Relaxed crystal structures

Ni2MnGa (C2/m), relaxed in r2SCAN:
{"group": "C2/m", "cell": {"a": 21.202, "b": 5.496, "c": 4.191, "beta": 101.47}, "sites": [["Ni", "4g", 0, 0.2498, 0], ["Ni", "8j", 0.1002, 0.25, 0.6742], ["Ni", "8j", 0.1997, 0.2499, 0.2421], ["Mn", "2c", 0, 0, 0.5], ["Mn", "4i", 0.2004, 0, 0.7387], ["Mn", "4i", 0.4003, 0, 0.8332], ["Ga", "2d", 0, 0.5, 0.5], ["Ga", "4i", 0.1, 0, 0.1674], ["Ga", "4i", 0.3, 0, 0.2618]]}

Mn4Ni5As4 (P-43m), relaxed in r2SCAN:
{"group": "P-43m", "cell": {"a": 5.668}, "sites": [["Ni", "1a", 0, 0, 0], ["Ni", "1b", 0.5, 0.5, 0.5], ["Ni", "3d", 0.5, 0, 0], ["Mn", "4e", 0.2576, 0.2576, 0.2576], ["As", "4e", 0.7483, 0.7483, 0.7483]]}
